Relaxed structures from a DFT study of Co on Si's site in SiC (P63mc)

They can include metastable forms and reference structures, such as a clean host or a free molecule. Learned potentials proposed many of the starting structures, and made any amorphous part.

A periodic cell (C80CoSi79, net moment 3 μB), relaxed in HSE06:
160
Lattice="-6.1558 10.6622 0 7.6948 -2.6655 -10.0772 -12.3116 -5.3311 0" pbc="T T T"
Si -4.623 2.67 -10.072
Si -1.541 2.671 -10.075
Si -3.081 5.326 -10.068
Si 0.002 5.328 -10.074
C -6.157 -5.332 -8.192
C -3.077 -5.332 -8.193
C -7.696 -2.666 -8.192
C -4.616 -2.666 -8.193
C -1.536 -2.664 -8.193
C 1.539 -2.665 -8.189
C 4.617 -2.666 -8.189
C -9.235 0 -8.188
C -6.158 -0.001 -8.19
C -3.077 0.002 -8.191
C 0 0.001 -8.19
C 3.076 0 -8.191
C -10.774 2.666 -8.188
C -7.697 2.662 -8.19
C -4.625 2.662 -8.178
C -1.534 2.664 -8.18
C 1.54 2.665 -8.187
C -6.154 5.332 -8.191
C -3.078 5.339 -8.178
C 0.001 5.331 -8.186
Si -4.617 -6.219 -7.559
Si -6.159 -3.555 -7.566
Si -3.073 -3.554 -7.569
Si 0.001 -3.554 -7.56
Si -7.696 -0.889 -7.559
Si -4.617 -0.887 -7.568
Si -1.538 -0.887 -7.561
Si 1.538 -0.888 -7.559
Si 4.614 -0.889 -7.562
Si -9.236 1.778 -7.557
Si -6.159 1.775 -7.554
Si -3.078 1.779 -7.558
Si 0.002 1.777 -7.555
Si 3.078 1.776 -7.559
Si -7.691 4.44 -7.565
Si -4.616 4.442 -7.556
Si -1.539 4.443 -7.556
Si 1.539 4.442 -7.557
Si -3.078 7.111 -7.553
Si 0 7.109 -7.556
C -7.7 -6.22 -5.672
C -9.234 -3.554 -5.663
C -6.161 -3.554 -5.674
C -3.07 -3.554 -5.678
C -10.773 -0.888 -5.662
C -7.697 -0.889 -5.664
C -4.616 -0.887 -5.671
C -1.538 -0.889 -5.665
C 1.537 -0.889 -5.665
C -12.311 1.78 -5.661
C -9.235 1.779 -5.662
C -6.157 1.772 -5.659
C -3.077 1.774 -5.661
C 0.002 1.776 -5.66
C -10.772 4.447 -5.664
C -7.684 4.438 -5.678
C -4.613 4.44 -5.661
C -1.537 4.443 -5.661
C -6.154 7.107 -5.664
C -3.077 7.11 -5.659
Si -4.615 -2.678 -5.077
Si -9.223 5.332 -5.057
Si -6.16 -5.328 -5.042
Si -7.697 -2.666 -5.042
Si -1.535 -2.666 -5.043
Si -12.311 0.002 -5.039
Si -9.235 0.002 -5.04
Si -6.157 -0.005 -5.042
Si -3.076 -0.004 -5.042
Si 0 0 -5.04
Si 3.075 0 -5.039
Si -10.773 2.672 -5.039
Si -7.695 2.667 -5.042
Si -4.617 2.663 -5.04
Si -1.538 2.665 -5.04
Si 1.539 2.666 -5.039
Si -6.151 5.329 -5.04
Si -3.076 5.331 -5.039
Si -4.616 7.997 -5.039
Si -1.539 8 -5.039
C -9.257 -5.329 -3.15
C -10.776 -2.663 -3.15
C -7.707 -2.665 -3.151
C -4.607 -2.61 -3.197
C -9.236 0.005 -3.151
C -6.153 -0.009 -3.151
C -3.08 -0.007 -3.152
C -0.005 0 -3.15
C -7.691 2.668 -3.152
C -1.54 2.664 -3.15
C -12.394 5.325 -3.175
C -9.146 5.333 -3.195
C -6.132 5.331 -3.151
C -7.68 7.997 -3.152
C -12.309 0.004 -3.15
C -13.854 2.667 -3.15
C -10.773 2.678 -3.15
C -4.615 2.659 -3.15
C -3.07 5.33 -3.15
C -4.614 7.996 -3.15
Si -10.783 -4.441 -2.519
Si -7.719 -4.442 -2.516
Si -12.313 -1.774 -2.52
Si -9.241 -1.773 -2.519
Si -6.176 -1.794 -2.506
Si -3.052 -1.788 -2.505
Si -13.848 0.89 -2.519
Si -10.773 0.897 -2.52
Si -7.698 0.888 -2.518
Si -4.616 0.882 -2.517
Si -1.539 0.887 -2.518
Si -15.392 3.558 -2.52
Si -12.315 3.564 -2.514
Si -9.236 3.566 -2.517
Si -6.15 3.556 -2.52
Si -3.077 3.552 -2.52
Co -10.761 6.184 -2.524
Si -7.667 6.222 -2.517
Si -4.605 6.22 -2.519
Si -6.148 8.888 -2.518
C -10.777 -4.442 -0.625
C -12.313 -1.776 -0.626
C -9.236 -1.775 -0.625
C -6.158 -1.779 -0.622
C -13.851 0.889 -0.625
C -10.772 0.893 -0.626
C -7.694 0.89 -0.626
C -4.617 0.886 -0.624
C -1.541 0.887 -0.625
C -15.392 3.554 -0.625
C -12.315 3.556 -0.622
C -9.233 3.558 -0.625
C -6.155 3.554 -0.625
C -3.079 3.553 -0.626
C -13.861 6.22 -0.622
C -10.781 6.221 -0.551
C -7.69 6.219 -0.623
C -4.615 6.22 -0.624
C -9.233 8.881 -0.62
C -6.156 8.886 -0.623
Si -10.775 -2.666 -0.003
Si -7.698 -2.668 0
Si -12.312 0.002 -0.005
Si -9.234 0.002 -0.004
Si -6.156 0 0
Si -3.079 -0.002 0.001
Si -0.002 0 0
Si -13.852 2.667 -0.002
Si -10.774 2.671 -0.003
Si -7.695 2.669 -0.003
Si -4.617 2.665 -0.002
Si -1.54 2.665 -0.003
Si -15.394 5.33 -0.001
Si -6.154 5.331 0.001
Si -3.078 5.331 -0.003
Si -4.617 7.997 0

A periodic cell (C80CoSi79, charge -1, net moment 2 μB), relaxed in HSE06:
160
Lattice="-6.1558 10.6622 0 7.6948 -2.6655 -10.0772 -12.3116 -5.3311 0" pbc="T T T"
Si -4.605 2.68 -10.071
Si -1.551 2.68 -10.071
Si -3.077 5.308 -10.068
C -6.157 -5.332 -8.194
C -3.076 -5.332 -8.194
C -7.695 -2.666 -8.193
C -4.616 -2.665 -8.195
C -1.536 -2.664 -8.194
C 1.54 -2.666 -8.19
C 4.616 -2.668 -8.193
C -9.234 0 -8.189
C -6.159 0 -8.192
C -3.076 0.003 -8.194
C 0.001 0 -8.19
C 3.076 0 -8.195
C -10.774 2.667 -8.189
C -7.697 2.662 -8.192
C -4.629 2.659 -8.171
C -1.526 2.66 -8.17
C 1.542 2.665 -8.187
C -6.153 5.331 -8.194
C -3.077 5.343 -8.171
C 0.001 5.331 -8.188
Si -4.616 -6.217 -7.555
Si -6.157 -3.554 -7.563
Si -3.074 -3.555 -7.563
Si 0.001 -3.556 -7.561
Si -7.695 -0.889 -7.56
Si -4.616 -0.885 -7.567
Si -1.539 -0.887 -7.562
Si 1.538 -0.89 -7.561
Si 4.613 -0.891 -7.565
Si -9.235 1.779 -7.558
Si -6.159 1.775 -7.552
Si -3.078 1.78 -7.558
Si 0.003 1.776 -7.552
Si 3.079 1.776 -7.56
Si -7.689 4.439 -7.564
Si -4.614 4.44 -7.556
Si -1.54 4.441 -7.555
Si 1.538 4.442 -7.558
Si -3.077 7.109 -7.551
Si -0.001 7.109 -7.558
C -7.705 -6.223 -5.683
C -9.234 -3.555 -5.665
C -6.16 -3.553 -5.676
C -3.072 -3.554 -5.677
C -10.772 -0.888 -5.663
C -7.697 -0.889 -5.665
C -4.617 -0.886 -5.677
C -1.539 -0.889 -5.666
C 1.536 -0.89 -5.666
C -12.311 1.781 -5.662
C -9.236 1.78 -5.663
C -6.159 1.771 -5.658
C -3.076 1.775 -5.66
C 0.004 1.775 -5.657
C -10.773 4.45 -5.664
C -7.684 4.437 -5.682
C -4.613 4.441 -5.66
C -1.535 4.443 -5.658
C -6.154 7.106 -5.665
C -3.078 7.111 -5.658
Si -4.616 -2.674 -5.058
Si -6.167 -5.328 -5.033
Si -10.771 -2.666 -5.038
Si -7.693 -2.667 -5.04
Si -1.539 -2.668 -5.04
Si -12.31 0.004 -5.039
Si -9.233 0.004 -5.04
Si -6.155 -0.005 -5.039
Si -3.08 -0.004 -5.041
Si -0.001 -0.002 -5.038
Si 3.076 -0.003 -5.04
Si -13.852 2.672 -5.039
Si -10.773 2.678 -5.036
Si -7.694 2.669 -5.039
Si -4.617 2.662 -5.04
Si -1.537 2.664 -5.039
Si -9.222 5.333 -5.034
Si -6.153 5.327 -5.039
Si -3.076 5.331 -5.039
Si -4.618 7.996 -5.038
C -9.262 -5.328 -3.151
C -7.706 -2.665 -3.152
C -4.615 -2.614 -3.198
C -9.235 0.005 -3.151
C -6.157 -0.007 -3.15
C -3.078 -0.005 -3.151
C -13.855 2.663 -3.15
C -7.689 2.661 -3.15
C -12.408 5.318 -3.192
C -9.138 5.319 -3.192
C -7.684 7.995 -3.152
C -10.776 -2.663 -3.15
C -12.307 0.005 -3.15
C -0.008 0 -3.15
C -10.772 2.681 -3.149
C -4.614 2.659 -3.15
C -1.538 2.665 -3.15
C -6.128 5.331 -3.15
C -3.068 5.329 -3.149
C -4.616 7.996 -3.15
Si -7.706 -4.451 -2.526
Si -10.784 -4.442 -2.521
Si -12.311 -1.773 -2.521
Si -9.236 -1.774 -2.521
Si -6.16 -1.797 -2.518
Si -3.072 -1.797 -2.518
Si -13.847 0.892 -2.521
Si -10.771 0.904 -2.521
Si -7.693 0.889 -2.521
Si -4.618 0.88 -2.521
Si -1.543 0.886 -2.52
Si -15.392 3.558 -2.523
Si -12.318 3.583 -2.524
Si -9.227 3.582 -2.523
Si -6.152 3.556 -2.523
Si -3.077 3.552 -2.521
Co -10.773 6.197 -2.513
Si -7.683 6.211 -2.525
Si -4.606 6.218 -2.521
Si -6.155 8.884 -2.52
C -10.776 -4.442 -0.625
C -12.312 -1.775 -0.627
C -9.234 -1.775 -0.626
C -6.153 -1.782 -0.624
C -13.849 0.89 -0.626
C -10.771 0.894 -0.626
C -7.692 0.889 -0.626
C -4.617 0.886 -0.626
C -1.541 0.887 -0.626
C -15.391 3.555 -0.627
C -12.314 3.56 -0.624
C -9.23 3.561 -0.625
C -6.154 3.554 -0.627
C -3.078 3.554 -0.626
C -13.856 6.219 -0.625
C -7.689 6.218 -0.624
C -4.614 6.22 -0.625
C -9.234 8.879 -0.624
C -6.156 8.885 -0.624
C -10.772 6.218 -0.514
Si -10.772 -2.665 -0.004
Si -7.692 -2.67 -0.006
Si -12.309 0.004 -0.005
Si -9.232 0.003 -0.005
Si -6.155 -0.007 -0.004
Si -3.079 -0.009 -0.005
Si -0.001 0 -0.001
Si -13.847 2.672 -0.006
Si -10.772 2.677 -0.009
Si -7.698 2.67 -0.005
Si -4.619 2.664 -0.005
Si -1.539 2.665 -0.003
Si -15.388 5.332 -0.004
Si -6.157 5.332 -0.002
Si -3.077 5.332 -0.004
Si -7.696 7.991 -0.003
Si -4.616 7.997 -0.003

A periodic cell (C80CoSi79, charge -2, net moment 3 μB), relaxed in HSE06:
160
Lattice="-6.1558 10.6622 0 7.6948 -2.6655 -10.0772 -12.3116 -5.3311 0" pbc="T T T"
Si -4.595 2.678 -10.076
Si -1.56 2.679 -10.075
Si -3.077 5.306 -10.075
C -6.156 -5.33 -8.191
C -3.076 -5.331 -8.192
C -7.694 -2.667 -8.19
C -4.616 -2.663 -8.192
C -1.539 -2.665 -8.191
C 1.539 -2.664 -8.189
C 4.616 -2.666 -8.194
C -9.235 0 -8.19
C -6.161 0 -8.195
C -3.076 0.004 -8.197
C 0.001 0 -8.189
C 3.075 0.001 -8.195
C -10.774 2.666 -8.19
C -7.698 2.661 -8.195
C -4.632 2.657 -8.17
C -1.523 2.659 -8.168
C 1.541 2.664 -8.188
C -6.152 5.331 -8.198
C -3.077 5.348 -8.168
C 0 5.331 -8.19
Si -3.078 -3.554 -7.551
Si 0 -3.557 -7.56
Si -7.693 -0.889 -7.558
Si -4.616 -0.88 -7.565
Si -1.541 -0.887 -7.56
Si 1.537 -0.889 -7.56
Si 4.613 -0.891 -7.563
Si -9.234 1.779 -7.558
Si -6.159 1.776 -7.552
Si -3.078 1.782 -7.559
Si 3.079 1.776 -7.558
Si -7.687 4.439 -7.565
Si -4.613 4.44 -7.559
Si -1.542 4.441 -7.558
Si 1.537 4.442 -7.56
Si -3.078 7.11 -7.551
Si -0.002 7.108 -7.559
Si -4.616 -6.218 -7.55
Si -6.153 -3.554 -7.549
Si 0.002 1.776 -7.55
C -7.707 -6.225 -5.686
C -9.232 -3.555 -5.663
C -6.154 -3.554 -5.665
C -3.078 -3.554 -5.666
C -10.772 -0.889 -5.663
C -7.695 -0.89 -5.664
C -4.617 -0.875 -5.687
C -1.541 -0.888 -5.664
C 1.534 -0.889 -5.664
C -12.313 1.779 -5.664
C -9.235 1.778 -5.664
C -6.161 1.774 -5.659
C -3.075 1.78 -5.661
C 0.006 1.775 -5.654
C -10.773 4.444 -5.665
C -7.683 4.436 -5.687
C -4.614 4.442 -5.662
C -1.535 4.445 -5.659
C -6.157 7.107 -5.665
C -3.08 7.111 -5.657
Si -6.165 -5.336 -5.016
Si -10.768 -2.667 -5.036
Si -7.686 -2.67 -5.033
Si -4.616 -2.654 -5.016
Si -1.547 -2.67 -5.035
Si -12.31 0.004 -5.038
Si -9.231 0.002 -5.038
Si -6.152 -0.001 -5.035
Si -3.083 0.002 -5.037
Si -0.004 -0.003 -5.036
Si 3.078 -0.004 -5.038
Si -13.854 2.67 -5.035
Si -10.773 2.676 -5.033
Si -7.694 2.67 -5.035
Si -4.619 2.664 -5.041
Si -1.537 2.667 -5.039
Si -9.224 5.327 -5.016
Si -6.157 5.327 -5.038
Si -3.078 5.331 -5.039
Si -4.621 7.996 -5.037
C -9.261 -5.33 -3.15
C -4.615 -2.542 -3.195
C -4.615 2.665 -3.151
C -12.422 5.268 -3.195
C -9.125 5.272 -3.195
C -7.696 7.997 -3.151
C -10.772 -2.664 -3.148
C -7.694 -2.667 -3.15
C -12.306 0.002 -3.149
C -9.234 0 -3.15
C -6.167 0.012 -3.148
C -3.066 0.021 -3.149
C -0.009 0 -3.148
C -13.862 2.643 -3.148
C -10.773 2.668 -3.15
C -7.689 2.651 -3.148
C -1.532 2.674 -3.149
C -6.131 5.333 -3.15
C -3.072 5.324 -3.149
C -4.621 7.996 -3.149
Si -7.684 -4.463 -2.533
Si -10.781 -4.446 -2.522
Si -12.307 -1.772 -2.52
Si -9.224 -1.78 -2.522
Si -6.13 -1.781 -2.533
Si -3.101 -1.778 -2.534
Si -13.851 0.884 -2.522
Si -10.769 0.9 -2.522
Si -7.69 0.891 -2.523
Si -4.619 0.884 -2.526
Si -1.542 0.895 -2.522
Si -15.39 3.554 -2.526
Si -12.323 3.574 -2.532
Si -9.224 3.579 -2.533
Si -6.159 3.556 -2.526
Si -3.079 3.552 -2.522
Co -10.773 6.219 -2.515
Si -7.706 6.201 -2.533
Si -4.611 6.216 -2.523
Si -6.166 8.88 -2.522
C -10.775 -4.443 -0.625
C -12.311 -1.776 -0.625
C -9.232 -1.777 -0.626
C -6.152 -1.776 -0.627
C -13.85 0.887 -0.625
C -10.771 0.89 -0.626
C -7.694 0.889 -0.624
C -4.617 0.889 -0.627
C -1.54 0.891 -0.624
C -15.392 3.553 -0.629
C -12.315 3.555 -0.627
C -9.231 3.558 -0.627
C -6.156 3.555 -0.627
C -3.078 3.553 -0.626
C -13.852 6.216 -0.628
C -7.694 6.218 -0.626
C -4.615 6.219 -0.624
C -9.236 8.886 -0.628
C -6.157 8.885 -0.624
C -10.773 6.219 -0.484
Si -10.77 -2.665 -0.002
Si -7.684 -2.67 -0.014
Si -12.309 0.003 -0.001
Si -9.232 0.001 -0.004
Si -6.155 -0.008 -0.006
Si -3.081 -0.009 -0.007
Si -0.001 -0.001 -0.002
Si -13.846 2.672 -0.008
Si -10.771 2.678 -0.014
Si -7.702 2.671 -0.006
Si -4.621 2.664 -0.006
Si -1.538 2.666 0
Si -15.383 5.332 -0.008
Si -6.163 5.334 -0.006
Si -3.077 5.331 -0.001
Si -7.704 7.992 -0.011
Si -4.617 7.998 -0.004
